Relaxed point defects in Mg2In2Te5 (C2)

Each is one defect in a periodic cell, named by the atoms that it adds and removes. Nearby atoms may have rearranged, and its site needn't be the most stable one. Unless it was free, the lattice is the bulk crystal's, which may come from another functional.

One Mg vacancy (In16Mg15Te40), relaxed in r2SCAN:
71
Lattice="14.1799 0 -0.0861 14.2693 0 -14.407 21.2251 12.715 7.0313" pbc="T T T"
Te 22.076 1.612 -12.354
In 27.223 3.024 -11.651
Te 17.807 1.558 -10.863
Te 24.946 4.696 -10.867
In 29.827 6.258 -10.245
In 22.918 2.861 -10.002
Te 13.559 1.677 -9.25
Te 27.81 8.011 -9.302
Te 20.86 4.732 -9.232
Mg 32.672 9.594 -8.771
Mg 18.556 3.215 -8.658
Mg 25.583 6.408 -8.669
Te 30.478 4.673 -8.07
Te 37.496 7.879 -8.087
Te 44.601 10.979 -8.045
Te 23.391 1.141 -7.549
Te 33.517 7.838 -6.787
Te 40.592 10.999 -6.773
Te 26.361 4.625 -6.673
Te 19.375 1.48 -6.629
Mg 31.243 6.435 -6.062
Mg 38.293 9.62 -6.057
Mg 17.048 0.072 -5.965
Mg 45.498 12.698 -6.042
Mg 24.128 3.27 -5.78
Te 29.023 8.025 -5.389
Te 36.101 11.225 -5.415
Te 14.869 1.773 -5.327
Te 21.912 4.898 -5.294
In 12.703 0.136 -4.551
In 34.044 9.46 -4.596
In 41.213 12.562 -4.575
In 27.035 6.234 -4.519
In 19.935 3.078 -4.429
Te 17.746 4.786 -3.696
Te 24.843 7.948 -3.744
Te 31.979 11.167 -3.692
Te 10.599 1.699 -3.447
In 29.827 9.441 -3.096
In 36.735 12.647 -3.065
In 15.561 3.06 -2.923
In 22.65 6.27 -2.94
Te 20.634 8.071 -2.169
Te 27.753 11.162 -2.175
Te 13.614 4.922 -2.075
Te 6.455 1.717 -1.987
Mg 25.513 9.597 -1.487
Mg 4.266 0.065 -1.358
Mg 18.492 6.417 -1.433
Mg 11.424 3.355 -1.277
Te 30.42 7.895 -0.854
Te 37.409 11.031 -0.891
Te 16.166 1.465 -0.751
Te 23.253 4.671 -0.763
Te 32.639 12.052 0.015
Te 19.304 4.612 0.54
Te 26.316 7.817 0.512
Te 12.212 1.489 0.574
Mg 31.125 9.738 1.071
Mg 17.005 3.231 1.242
Mg 24.045 6.405 1.248
Te 14.833 4.919 1.816
Te 21.843 8.056 1.831
Te 28.904 11.218 1.907
In 19.967 6.151 2.743
In 26.932 9.372 2.71
Te 17.766 7.971 3.365
Te 24.78 11.154 3.414
In 22.577 9.464 4.146
In 29.657 12.592 4.24
Te 20.506 11.282 4.789
